Relaxed structures from a DFT study of Ti in place of Zn at the 180° domain wall on (21-30) in wurtzite ZnO

They can include metastable forms and reference structures, such as a clean host or a free molecule. Learned potentials proposed many of the starting structures, and made any amorphous part.

The defect with the wall at one place (O108TiZn107, charge +2), relaxed in r2SCAN+rVV10:
216
Lattice="10.3901 0 0 0 8.5351 0 -0.0003 3.0373 28.6637" pbc="T T T"
O 2.868 0.248 0.39
Zn 4.895 0.249 0.391
O 8.064 0.248 0.39
Zn 10.091 0.248 0.392
O 0.273 2.058 0.749
O 5.467 2.058 0.749
Zn 2.3 2.056 0.754
Zn 7.495 2.055 0.754
O 2.873 5.741 1.466
Zn 4.899 5.736 1.467
O 8.069 5.741 1.466
Zn 10.095 5.735 1.468
O 0.299 7.559 1.791
Zn 2.272 7.561 1.778
O 5.494 7.56 1.79
Zn 7.466 7.561 1.777
O 2.897 2.689 2.504
Zn 4.867 2.684 2.485
O 8.093 2.688 2.502
Zn 10.063 2.683 2.485
Zn 2.273 4.515 2.842
Zn 7.468 4.514 2.84
O 0.302 4.505 2.86
O 5.497 4.507 2.858
Zn 4.867 8.176 3.539
Zn 10.062 8.173 3.541
O 2.898 8.178 3.555
O 8.093 8.177 3.553
O 0.301 1.464 3.91
Zn 2.271 1.466 3.896
O 5.495 1.465 3.909
Zn 7.465 1.465 3.893
O 2.898 5.124 4.622
Zn 4.868 5.122 4.601
O 8.095 5.123 4.619
Zn 10.064 5.119 4.604
Zn 2.273 6.955 4.937
Zn 7.467 6.952 4.934
O 0.302 6.949 4.961
O 5.496 6.951 4.958
Zn 4.867 2.076 5.646
Zn 10.062 2.073 5.646
O 2.896 2.079 5.676
O 8.092 2.077 5.671
O 0.299 3.899 6.034
Zn 2.27 3.905 6.001
O 5.493 3.902 6.028
Zn 7.463 3.903 5.998
O 2.893 7.567 6.725
Zn 4.864 7.563 6.693
O 8.09 7.562 6.72
Zn 10.059 7.559 6.694
Zn 7.457 0.851 7.042
O 0.295 0.851 7.082
Zn 2.265 0.856 7.051
O 5.487 0.854 7.08
O 2.885 4.518 7.796
Zn 4.857 4.518 7.756
O 8.086 4.512 7.79
Zn 10.055 4.514 7.759
O 0.288 6.342 8.14
Zn 2.257 6.348 8.093
O 5.483 6.345 8.132
Zn 7.451 6.341 8.087
O 2.879 1.468 8.85
Zn 4.849 1.467 8.803
O 8.072 1.462 8.838
Zn 10.036 1.466 8.796
Zn 7.425 3.282 9.137
O 0.285 3.284 9.217
Zn 2.255 3.29 9.15
O 5.46 3.295 9.202
O 2.876 6.959 9.893
Zn 4.85 6.954 9.861
O 8.077 6.957 9.881
Zn 10.042 6.968 9.859
Zn 2.259 8.778 10.22
Zn 7.426 8.771 10.204
O 0.286 8.799 10.257
O 5.458 8.784 10.253
Zn 4.849 3.919 10.934
O 8.058 3.894 10.941
Zn 10 3.958 10.88
O 2.852 3.909 10.978
Zn 2.277 5.744 11.247
Zn 7.459 5.725 11.223
O 0.244 5.735 11.298
O 5.442 5.735 11.289
Zn 10.035 9.377 11.949
O 2.818 9.384 12.031
Zn 4.883 9.4 11.979
O 8.042 9.391 11.983
Zn 2.359 2.654 12.295
Zn 7.435 2.658 12.283
O 5.414 2.691 12.371
O 0.17 2.727 12.473
O 7.557 6.325 13.118
Zn 0.294 6.413 13.104
Zn 5.512 6.353 13.127
O 2.305 6.314 13.155
Zn 2.92 8.115 13.518
Zn 8.059 8.149 13.49
O 4.935 8.157 13.507
O 10.111 8.186 13.519
Ti 0.347 3.305 14.2
Zn 5.565 3.3 14.219
O 7.623 3.273 14.165
O 2.196 3.307 14.255
O 10.166 5.026 14.511
O 4.94 5.111 14.541
Zn 8.076 5.124 14.521
Zn 3.002 5.18 14.557
O 7.533 8.776 15.249
Zn 0.376 8.737 15.256
O 2.327 8.789 15.253
Zn 5.553 8.774 15.253
O 10.169 2.145 15.503
O 4.945 2.086 15.594
Zn 8.084 2.059 15.61
Zn 3.011 2.026 15.676
O 2.327 5.725 16.293
Zn 5.57 5.739 16.331
O 7.55 5.72 16.282
Zn 0.38 5.77 16.388
O 4.933 7.56 16.649
O 10.113 7.572 16.645
Zn 2.971 7.554 16.691
Zn 8.133 7.554 16.686
O 7.546 2.673 17.349
O 2.324 2.685 17.352
Zn 5.568 2.687 17.403
Zn 0.379 2.703 17.463
Zn 2.973 4.514 17.744
O 4.935 4.512 17.699
Zn 8.136 4.511 17.741
O 10.113 4.511 17.687
O 2.317 8.168 18.407
Zn 5.542 8.166 18.449
O 7.512 8.161 18.413
Zn 0.352 8.165 18.459
O 10.102 9.99 18.746
Zn 2.952 9.988 18.808
O 4.917 9.997 18.757
Zn 8.127 9.983 18.807
Zn 0.339 5.121 19.511
O 2.306 5.118 19.457
Zn 5.536 5.122 19.506
O 7.506 5.115 19.464
O 4.902 6.945 19.817
O 10.096 6.942 19.814
Zn 2.934 6.944 19.855
Zn 8.124 6.943 19.859
O 2.296 10.604 20.521
O 7.496 10.602 20.526
Zn 0.328 10.597 20.565
Zn 5.526 10.603 20.562
Zn 2.926 3.897 20.903
O 4.895 3.895 20.868
Zn 8.118 3.895 20.907
O 10.09 3.889 20.863
Zn 0.323 7.551 21.613
O 2.292 7.556 21.578
Zn 5.517 7.555 21.611
O 7.488 7.555 21.583
O 4.888 9.382 21.932
O 10.082 9.377 21.93
Zn 2.918 9.383 21.962
Zn 8.11 9.381 21.967
O 2.288 4.508 22.631
O 7.484 4.507 22.635
Zn 0.319 4.502 22.657
Zn 5.513 4.505 22.659
Zn 2.915 6.334 23.012
O 4.885 6.331 22.987
Zn 8.109 6.333 23.015
O 10.08 6.327 22.985
Zn 0.315 9.988 23.719
O 2.286 9.993 23.697
Zn 5.509 9.991 23.72
O 7.481 9.992 23.701
O 4.884 3.285 24.039
O 10.079 3.282 24.037
Zn 2.915 3.287 24.057
Zn 8.11 3.286 24.059
O 2.287 6.944 24.75
Zn 0.317 6.941 24.763
Zn 5.512 6.943 24.764
O 7.482 6.943 24.752
Zn 2.916 8.768 25.116
O 4.885 8.767 25.103
Zn 8.111 8.768 25.119
O 10.08 8.765 25.103
Zn 0.316 3.892 25.816
O 2.287 3.901 25.8
Zn 5.51 3.893 25.817
O 7.482 3.901 25.802
Zn 2.916 5.724 26.173
O 4.886 5.719 26.156
Zn 8.111 5.723 26.174
O 10.082 5.717 26.156
Zn 0.317 9.38 26.88
O 2.29 9.383 26.868
Zn 5.512 9.381 26.88
O 7.485 9.382 26.869
Zn 2.885 11.207 27.191
O 4.91 11.202 27.193
Zn 8.08 11.206 27.192
O 10.105 11.201 27.193
O 2.317 6.349 27.91
O 7.511 6.349 27.911
Zn 0.289 6.351 27.904
Zn 5.484 6.352 27.904
Zn 2.888 8.158 28.266
O 4.915 8.16 28.269
Zn 8.084 8.158 28.266
O 10.111 8.159 28.269

The defect with the wall at one place (O108TiZn107, charge +2), relaxed in r2SCAN+rVV10:
216
Lattice="10.3901 0 0 0 8.5351 0 -0.0003 3.0373 28.6637" pbc="T T T"
O 2.87 0.249 0.391
Zn 4.897 0.249 0.392
O 8.066 0.248 0.391
Zn 10.093 0.248 0.393
O 5.47 2.058 0.75
O 0.275 2.057 0.75
Zn 2.302 2.056 0.755
Zn 7.497 2.056 0.755
O 2.876 5.742 1.465
Zn 4.902 5.737 1.465
O 8.072 5.742 1.465
Zn 10.097 5.735 1.466
O 0.302 7.559 1.792
Zn 2.274 7.562 1.779
O 5.497 7.56 1.791
Zn 7.47 7.562 1.779
O 2.9 2.69 2.505
Zn 4.871 2.684 2.486
O 8.096 2.689 2.504
Zn 10.066 2.683 2.487
Zn 2.277 4.516 2.84
Zn 7.472 4.515 2.84
O 0.305 4.506 2.858
O 5.5 4.508 2.855
Zn 4.871 8.176 3.541
Zn 10.066 8.174 3.542
O 2.902 8.178 3.556
O 8.097 8.177 3.556
O 0.305 1.464 3.911
Zn 2.275 1.466 3.897
O 5.5 1.465 3.91
Zn 7.47 1.465 3.895
O 2.904 5.127 4.619
Zn 4.873 5.124 4.597
O 8.1 5.125 4.618
Zn 10.069 5.121 4.601
Zn 2.279 6.956 4.94
Zn 7.473 6.953 4.94
O 0.307 6.95 4.963
O 5.501 6.952 4.96
Zn 4.873 2.075 5.647
Zn 10.068 2.072 5.649
O 2.902 2.079 5.676
O 8.098 2.077 5.673
O 0.305 3.899 6.029
Zn 2.276 3.906 5.996
O 5.5 3.903 6.023
Zn 7.47 3.904 5.995
O 2.9 7.567 6.728
Zn 4.872 7.564 6.695
O 8.096 7.563 6.727
Zn 10.066 7.561 6.696
Zn 7.464 0.853 7.045
O 0.301 0.853 7.086
Zn 2.272 0.857 7.052
O 5.494 0.855 7.082
Zn 4.864 4.52 7.748
O 2.893 4.521 7.788
O 8.094 4.515 7.785
Zn 10.061 4.515 7.753
O 0.296 6.342 8.143
Zn 2.267 6.348 8.1
O 5.492 6.344 8.134
Zn 7.462 6.342 8.1
Zn 4.858 1.466 8.809
O 8.079 1.465 8.843
Zn 10.046 1.464 8.805
O 2.886 1.47 8.852
Zn 2.262 3.295 9.143
Zn 7.435 3.289 9.135
O 0.293 3.287 9.21
O 5.47 3.298 9.192
O 2.88 6.954 9.9
Zn 4.852 6.957 9.856
O 8.085 6.951 9.899
Zn 10.05 6.972 9.856
Zn 2.26 8.775 10.21
Zn 7.429 8.769 10.196
O 0.289 8.801 10.269
O 5.464 8.783 10.257
Zn 4.852 3.916 10.919
O 8.065 3.906 10.937
Zn 10.007 3.956 10.871
O 2.858 3.914 10.965
O 0.279 5.733 11.314
O 5.471 5.736 11.301
Zn 7.434 5.733 11.266
Zn 2.254 5.75 11.282
O 2.856 9.383 12.037
Zn 4.855 9.381 12.003
O 8.068 9.381 11.994
Zn 10.015 9.351 11.986
Zn 2.361 2.658 12.277
Zn 7.437 2.658 12.262
O 5.419 2.687 12.35
O 0.174 2.731 12.457
O 8.068 6.345 13.049
Zn 4.891 6.371 13.025
Zn 10.048 6.419 12.995
O 2.853 6.321 13.065
Zn 2.303 8.133 13.413
O 0.259 8.194 13.427
O 5.45 8.175 13.422
Zn 7.467 8.165 13.38
O 7.617 3.275 14.147
Ti 0.344 3.311 14.186
O 2.201 3.299 14.24
Zn 5.551 3.296 14.194
O 10.196 5.02 14.511
Zn 7.98 5.122 14.532
Zn 2.977 5.141 14.606
O 4.965 5.101 14.552
O 7.565 8.774 15.246
Zn 0.324 8.754 15.299
O 2.329 8.787 15.267
Zn 5.524 8.778 15.289
O 10.162 2.151 15.497
O 4.94 2.088 15.586
Zn 8.076 2.059 15.595
Zn 3.004 2.016 15.668
O 2.308 5.722 16.305
Zn 5.551 5.738 16.332
O 7.533 5.722 16.288
Zn 0.356 5.76 16.368
Zn 2.953 7.557 16.683
O 4.919 7.558 16.655
Zn 8.117 7.559 16.679
O 10.098 7.562 16.652
O 2.318 2.686 17.345
O 7.537 2.675 17.339
Zn 5.56 2.691 17.398
Zn 0.372 2.707 17.458
O 4.923 4.512 17.705
Zn 8.128 4.507 17.743
O 10.104 4.512 17.69
Zn 2.962 4.51 17.755
O 2.31 8.165 18.409
O 7.503 8.159 18.413
Zn 0.347 8.161 18.464
Zn 5.533 8.166 18.456
O 10.095 9.989 18.739
Zn 2.944 9.987 18.802
O 4.91 9.999 18.751
Zn 8.119 9.984 18.797
Zn 0.33 5.121 19.511
O 2.297 5.117 19.465
Zn 5.529 5.121 19.509
O 7.499 5.115 19.464
O 4.895 6.944 19.821
O 10.088 6.942 19.817
Zn 2.927 6.944 19.857
Zn 8.116 6.943 19.858
O 2.29 10.603 20.517
O 7.491 10.601 20.52
Zn 0.322 10.596 20.56
Zn 5.52 10.603 20.557
Zn 2.92 3.894 20.906
O 4.889 3.893 20.871
Zn 8.113 3.893 20.906
O 10.084 3.888 20.863
Zn 0.318 7.551 21.615
O 2.287 7.556 21.581
Zn 5.512 7.555 21.614
O 7.482 7.554 21.584
O 4.883 9.383 21.929
O 10.077 9.378 21.928
Zn 2.913 9.383 21.96
Zn 8.105 9.381 21.962
O 2.284 4.507 22.634
O 7.48 4.506 22.635
Zn 0.314 4.5 22.657
Zn 5.509 4.504 22.66
Zn 2.911 6.333 23.013
O 4.881 6.33 22.988
Zn 8.105 6.332 23.014
O 10.076 6.326 22.986
Zn 0.311 9.988 23.717
O 2.283 9.993 23.696
Zn 5.506 9.99 23.717
O 7.478 9.992 23.698
O 4.881 3.284 24.04
O 10.076 3.281 24.038
Zn 2.912 3.286 24.058
Zn 8.107 3.285 24.059
Zn 0.315 6.94 24.764
O 2.285 6.943 24.751
Zn 5.51 6.942 24.765
O 7.48 6.943 24.753
Zn 2.914 8.769 25.115
O 4.883 8.767 25.102
Zn 8.109 8.768 25.116
O 10.078 8.765 25.101
Zn 0.314 3.891 25.816
O 2.285 3.901 25.802
Zn 5.509 3.893 25.817
O 7.48 3.9 25.803
Zn 2.915 5.724 26.173
O 4.885 5.718 26.157
Zn 8.11 5.723 26.174
O 10.08 5.717 26.157
Zn 0.317 9.38 26.878
O 2.289 9.383 26.867
Zn 5.512 9.381 26.878
O 7.484 9.383 26.868
Zn 2.884 11.207 27.192
O 4.91 11.201 27.194
Zn 8.08 11.206 27.193
O 10.105 11.2 27.193
O 2.317 6.35 27.911
O 7.512 6.35 27.911
Zn 0.29 6.351 27.905
Zn 5.485 6.352 27.905
Zn 2.889 8.159 28.265
O 4.916 8.159 28.267
Zn 8.085 8.159 28.265
O 10.112 8.159 28.268

The defect with the wall at one place (O108TiZn107, charge +2), relaxed in r2SCAN+rVV10:
216
Lattice="10.3901 0 0 0 8.5351 0 -0.0003 3.0373 28.6637" pbc="T T T"
O 2.875 0.248 0.394
Zn 4.902 0.249 0.397
O 8.07 0.248 0.395
Zn 10.098 0.248 0.396
O 0.279 2.058 0.751
Zn 2.306 2.056 0.755
O 5.474 2.058 0.752
Zn 7.502 2.056 0.756
O 2.881 5.741 1.469
Zn 4.906 5.736 1.47
O 8.076 5.741 1.47
Zn 10.101 5.735 1.47
O 0.306 7.559 1.796
Zn 2.279 7.561 1.782
O 5.501 7.56 1.796
Zn 7.474 7.561 1.783
O 2.905 2.688 2.504
Zn 4.875 2.684 2.488
O 8.1 2.689 2.506
Zn 10.07 2.682 2.487
Zn 2.281 4.514 2.843
Zn 7.476 4.514 2.845
O 0.309 4.505 2.862
O 5.504 4.506 2.861
Zn 4.875 8.174 3.546
Zn 10.07 8.172 3.546
O 2.906 8.175 3.559
O 8.101 8.176 3.561
O 0.309 1.462 3.911
Zn 2.279 1.464 3.894
O 5.504 1.464 3.912
Zn 7.473 1.465 3.897
O 2.907 5.122 4.622
Zn 4.877 5.121 4.604
O 8.102 5.123 4.625
Zn 10.071 5.119 4.604
Zn 2.282 6.951 4.942
Zn 7.476 6.952 4.944
O 0.309 6.947 4.967
O 5.505 6.949 4.966
Zn 4.876 2.075 5.649
Zn 10.071 2.071 5.648
O 2.906 2.076 5.673
O 8.101 2.078 5.676
O 0.308 3.897 6.033
Zn 2.279 3.902 6.001
O 5.503 3.901 6.032
Zn 7.472 3.904 6.004
O 2.903 7.559 6.73
Zn 4.874 7.559 6.701
O 8.1 7.562 6.732
Zn 10.069 7.555 6.702
Zn 2.275 0.851 7.044
Zn 7.467 0.852 7.046
O 0.304 0.849 7.082
O 5.498 0.852 7.082
O 2.896 4.513 7.793
Zn 4.866 4.516 7.759
O 8.096 4.516 7.796
Zn 10.065 4.512 7.756
Zn 2.27 6.341 8.104
O 5.494 6.342 8.144
Zn 7.463 6.344 8.104
O 0.298 6.338 8.15
O 2.891 1.462 8.838
Zn 4.861 1.464 8.806
O 8.082 1.468 8.843
Zn 10.048 1.46 8.799
Zn 7.443 3.29 9.148
O 0.292 3.282 9.213
Zn 2.265 3.284 9.152
O 5.478 3.292 9.206
O 2.88 6.947 9.905
Zn 4.852 6.956 9.868
O 8.086 6.954 9.906
Zn 10.054 6.959 9.868
Zn 2.26 8.775 10.2
Zn 7.438 8.774 10.198
O 0.286 8.795 10.26
O 5.474 8.786 10.256
Zn 4.827 3.913 10.919
Zn 10.022 3.95 10.875
O 2.849 3.891 10.964
O 8.074 3.9 10.961
O 0.277 5.729 11.331
Zn 2.252 5.73 11.273
O 5.459 5.729 11.312
Zn 7.42 5.73 11.255
Zn 10.032 9.339 11.98
O 2.854 9.39 12.004
Zn 4.835 9.381 11.989
O 8.079 9.406 12.002
Zn 7.381 2.66 12.265
Zn 2.306 2.674 12.35
O 5.449 2.69 12.379
O 0.225 2.716 12.49
O 8.081 6.324 13.047
Zn 10.039 6.389 13.04
O 2.855 6.323 13.074
Zn 4.84 6.349 13.053
Zn 7.457 8.15 13.341
O 0.26 8.178 13.42
Zn 2.308 8.16 13.387
O 5.446 8.166 13.398
O 2.778 3.274 14.143
Zn 4.843 3.311 14.111
O 8.186 3.331 14.071
Ti 10.042 3.321 14.128
Zn 7.42 5.175 14.439
O 0.196 5.025 14.473
Zn 2.407 5.124 14.502
O 5.429 5.116 14.472
O 7.567 8.775 15.207
Zn 0.345 8.759 15.285
O 2.342 8.762 15.255
Zn 5.502 8.775 15.258
O 10.215 2.148 15.527
O 4.971 2.067 15.609
Zn 2.949 2.013 15.667
Zn 8.014 2.015 15.655
O 2.323 5.731 16.317
O 7.544 5.72 16.293
Zn 5.513 5.737 16.367
Zn 0.347 5.779 16.42
O 4.929 7.563 16.65
O 10.098 7.582 16.649
Zn 8.118 7.548 16.655
Zn 2.965 7.556 16.68
O 7.531 2.698 17.343
O 2.328 2.677 17.367
Zn 5.539 2.689 17.395
Zn 0.387 2.711 17.456
Zn 2.954 4.506 17.749
O 4.915 4.509 17.719
Zn 8.131 4.532 17.742
O 10.105 4.51 17.704
O 2.315 8.165 18.407
O 7.513 8.171 18.392
Zn 0.352 8.176 18.463
Zn 5.543 8.171 18.452
O 10.096 9.999 18.745
Zn 2.955 9.981 18.815
O 4.92 9.999 18.766
Zn 8.125 9.99 18.805
Zn 0.337 5.126 19.524
O 2.302 5.118 19.467
Zn 5.533 5.123 19.519
O 7.502 5.123 19.469
O 10.092 6.949 19.813
O 4.902 6.95 19.817
Zn 8.12 6.956 19.847
Zn 2.933 6.945 19.854
O 2.296 10.603 20.525
O 7.497 10.608 20.523
Zn 0.328 10.601 20.563
Zn 5.525 10.606 20.567
Zn 2.924 3.896 20.908
O 4.893 3.896 20.878
Zn 8.118 3.901 20.909
O 10.088 3.891 20.872
Zn 0.323 7.555 21.612
O 2.293 7.557 21.58
Zn 5.517 7.558 21.612
O 7.488 7.56 21.577
O 4.889 9.384 21.936
O 10.083 9.38 21.93
Zn 2.919 9.383 21.966
Zn 8.112 9.386 21.965
O 2.289 4.509 22.637
O 7.485 4.511 22.638
Zn 0.32 4.504 22.664
Zn 5.514 4.507 22.666
Zn 2.917 6.336 23.012
O 4.887 6.334 22.988
Zn 8.11 6.339 23.011
O 10.081 6.331 22.985
Zn 0.316 9.99 23.72
O 2.288 9.994 23.701
Zn 5.511 9.992 23.723
O 7.484 9.995 23.7
O 4.886 3.285 24.045
O 10.081 3.283 24.042
Zn 2.917 3.287 24.061
Zn 8.112 3.288 24.062
Zn 0.32 6.942 24.764
O 2.29 6.944 24.752
Zn 5.515 6.944 24.766
O 7.485 6.945 24.751
Zn 2.919 8.769 25.119
O 4.888 8.768 25.107
Zn 8.114 8.77 25.119
O 10.083 8.767 25.104
Zn 0.319 3.893 25.82
O 2.29 3.901 25.805
Zn 5.514 3.894 25.822
O 7.486 3.902 25.806
Zn 2.92 5.725 26.174
O 4.89 5.72 26.159
Zn 8.115 5.726 26.174
O 10.085 5.719 26.157
Zn 0.321 9.381 26.881
O 2.294 9.383 26.871
Zn 5.517 9.382 26.883
O 7.489 9.384 26.871
Zn 2.89 11.207 27.195
O 4.915 11.202 27.198
Zn 8.085 11.207 27.196
O 10.11 11.201 27.197
Zn 0.294 6.351 27.906
O 2.321 6.35 27.912
Zn 5.49 6.352 27.907
O 7.517 6.35 27.912
Zn 2.894 8.159 28.268
O 4.921 8.16 28.272
Zn 8.089 8.159 28.269
O 10.116 8.159 28.271

The defect with the wall at one place (O108TiZn107, charge +2), relaxed in r2SCAN+rVV10:
216
Lattice="10.3901 0 0 0 8.5351 0 -0.0003 3.0373 28.6637" pbc="T T T"
O 2.875 0.248 0.392
Zn 4.902 0.249 0.395
O 8.07 0.248 0.394
Zn 10.097 0.248 0.395
O 0.279 2.057 0.752
Zn 2.307 2.056 0.755
O 5.475 2.057 0.752
Zn 7.502 2.056 0.758
O 2.882 5.741 1.468
Zn 4.907 5.735 1.47
O 8.077 5.741 1.471
Zn 10.102 5.734 1.47
O 0.307 7.559 1.794
Zn 2.28 7.561 1.78
O 5.502 7.56 1.794
Zn 7.475 7.561 1.783
O 2.906 2.688 2.504
Zn 4.877 2.683 2.488
O 8.101 2.688 2.508
Zn 10.071 2.682 2.488
Zn 2.283 4.514 2.843
Zn 7.478 4.514 2.847
O 0.311 4.505 2.862
O 5.507 4.506 2.862
Zn 4.878 8.174 3.544
Zn 10.072 8.172 3.544
O 2.908 8.176 3.557
O 8.103 8.177 3.561
O 0.311 1.462 3.912
Zn 2.282 1.465 3.895
O 5.507 1.464 3.913
Zn 7.476 1.466 3.9
O 2.911 5.123 4.622
Zn 4.881 5.121 4.605
O 8.106 5.123 4.628
Zn 10.075 5.119 4.605
Zn 2.285 6.952 4.939
Zn 7.48 6.953 4.944
O 0.313 6.947 4.965
O 5.509 6.95 4.964
Zn 4.881 2.075 5.65
Zn 10.075 2.071 5.648
O 2.91 2.077 5.673
O 8.105 2.078 5.681
O 0.312 3.897 6.034
Zn 2.284 3.903 6
O 5.507 3.901 6.033
Zn 7.477 3.904 6.008
O 2.908 7.563 6.726
Zn 4.879 7.562 6.698
O 8.104 7.564 6.733
Zn 10.073 7.558 6.698
Zn 2.28 0.853 7.046
O 0.308 0.85 7.085
O 5.503 0.854 7.084
Zn 7.472 0.854 7.054
O 2.901 4.515 7.791
Zn 4.873 4.516 7.76
O 8.101 4.514 7.803
Zn 10.069 4.513 7.756
O 0.304 6.339 8.144
Zn 2.276 6.343 8.096
O 5.499 6.343 8.138
Zn 7.468 6.344 8.105
O 2.896 1.466 8.839
Zn 4.867 1.466 8.809
Zn 10.052 1.463 8.8
O 8.087 1.468 8.854
Zn 2.271 3.288 9.149
O 0.296 3.284 9.215
O 5.484 3.295 9.208
Zn 7.449 3.292 9.159
O 2.886 6.954 9.894
Zn 4.857 6.958 9.86
O 8.091 6.954 9.905
Zn 10.058 6.964 9.858
Zn 2.266 8.778 10.203
Zn 7.444 8.773 10.213
O 0.291 8.797 10.262
O 5.479 8.785 10.258
Zn 4.837 3.914 10.925
Zn 10.025 3.953 10.876
O 2.856 3.9 10.96
O 8.078 3.9 10.978
O 0.283 5.736 11.319
Zn 2.258 5.74 11.263
O 5.467 5.735 11.305
Zn 7.428 5.737 11.262
Zn 10.024 9.343 11.973
O 2.854 9.39 12.007
Zn 4.835 9.383 11.985
O 8.075 9.392 12.021
Zn 2.308 2.675 12.331
Zn 7.384 2.651 12.276
O 5.45 2.69 12.378
O 0.229 2.724 12.487
Zn 4.847 6.35 13.043
Zn 10.036 6.385 13.023
O 2.862 6.339 13.057
O 8.082 6.331 13.055
O 0.288 8.179 13.423
Zn 2.271 8.17 13.413
O 5.465 8.174 13.417
Zn 7.429 8.16 13.408
O 2.831 3.284 14.129
Zn 4.834 3.297 14.133
O 8.192 3.29 14.124
Ti 10.042 3.309 14.135
O 0.21 5.02 14.445
Zn 7.425 5.158 14.431
Zn 2.411 5.141 14.473
O 5.433 5.117 14.457
O 8.084 8.794 15.141
O 2.834 8.777 15.174
Zn 4.885 8.791 15.166
Zn 10.094 8.782 15.164
O 0.218 2.17 15.444
O 5.44 2.083 15.524
Zn 7.436 2.009 15.556
Zn 2.412 2.054 15.574
O 2.32 5.716 16.297
Zn 5.513 5.744 16.348
O 7.545 5.718 16.282
Zn 0.342 5.773 16.394
Zn 2.92 7.528 16.714
Zn 8.097 7.532 16.687
O 4.933 7.551 16.664
O 10.139 7.57 16.656
O 2.318 2.678 17.375
Zn 5.513 2.697 17.432
O 7.537 2.686 17.358
Zn 0.344 2.716 17.491
Zn 2.947 4.506 17.742
O 4.905 4.515 17.706
Zn 8.118 4.511 17.726
O 10.097 4.517 17.693
O 2.305 8.164 18.419
Zn 5.534 8.168 18.443
O 7.504 8.168 18.4
Zn 0.34 8.17 18.457
Zn 2.941 9.979 18.813
O 4.903 9.993 18.768
Zn 8.115 9.994 18.792
O 10.09 9.989 18.759
Zn 0.328 5.129 19.518
O 2.294 5.118 19.459
Zn 5.53 5.127 19.511
O 7.498 5.121 19.459
O 4.897 6.95 19.819
O 10.085 6.949 19.817
Zn 2.93 6.94 19.863
Zn 8.114 6.949 19.852
O 2.289 10.604 20.526
O 7.491 10.602 20.523
Zn 0.322 10.598 20.573
Zn 5.522 10.604 20.569
Zn 2.918 3.897 20.903
O 4.888 3.896 20.868
Zn 8.11 3.898 20.9
O 10.082 3.892 20.865
Zn 0.317 7.553 21.614
O 2.287 7.557 21.584
Zn 5.513 7.557 21.613
O 7.483 7.557 21.58
O 4.883 9.383 21.937
O 10.077 9.378 21.937
Zn 2.913 9.383 21.966
Zn 8.106 9.384 21.965
O 2.284 4.508 22.633
O 7.48 4.508 22.633
Zn 0.314 4.503 22.659
Zn 5.51 4.506 22.659
Zn 2.912 6.334 23.015
O 4.882 6.332 22.988
Zn 8.105 6.335 23.012
O 10.077 6.328 22.988
Zn 0.312 9.989 23.724
O 2.284 9.994 23.702
Zn 5.508 9.991 23.723
O 7.479 9.993 23.702
O 4.882 3.286 24.041
O 10.077 3.284 24.04
Zn 2.913 3.288 24.058
Zn 8.108 3.288 24.058
Zn 0.317 6.941 24.765
O 2.287 6.944 24.753
Zn 5.512 6.943 24.765
O 7.482 6.944 24.752
Zn 2.916 8.768 25.119
O 4.886 8.767 25.107
Zn 8.111 8.769 25.12
O 10.08 8.765 25.107
Zn 0.316 3.892 25.818
O 2.288 3.901 25.803
Zn 5.512 3.894 25.818
O 7.483 3.901 25.804
Zn 2.918 5.724 26.175
O 4.889 5.719 26.159
Zn 8.113 5.724 26.175
O 10.083 5.718 26.159
Zn 0.32 9.38 26.883
O 2.293 9.383 26.871
Zn 5.516 9.381 26.882
O 7.488 9.383 26.872
Zn 2.889 11.207 27.192
O 4.914 11.202 27.195
Zn 8.083 11.207 27.194
O 10.108 11.201 27.196
O 2.32 6.35 27.913
O 7.517 6.35 27.914
Zn 0.293 6.351 27.906
Zn 5.49 6.351 27.907
Zn 2.894 8.158 28.268
O 4.921 8.159 28.272
Zn 8.088 8.159 28.27
O 10.115 8.159 28.273
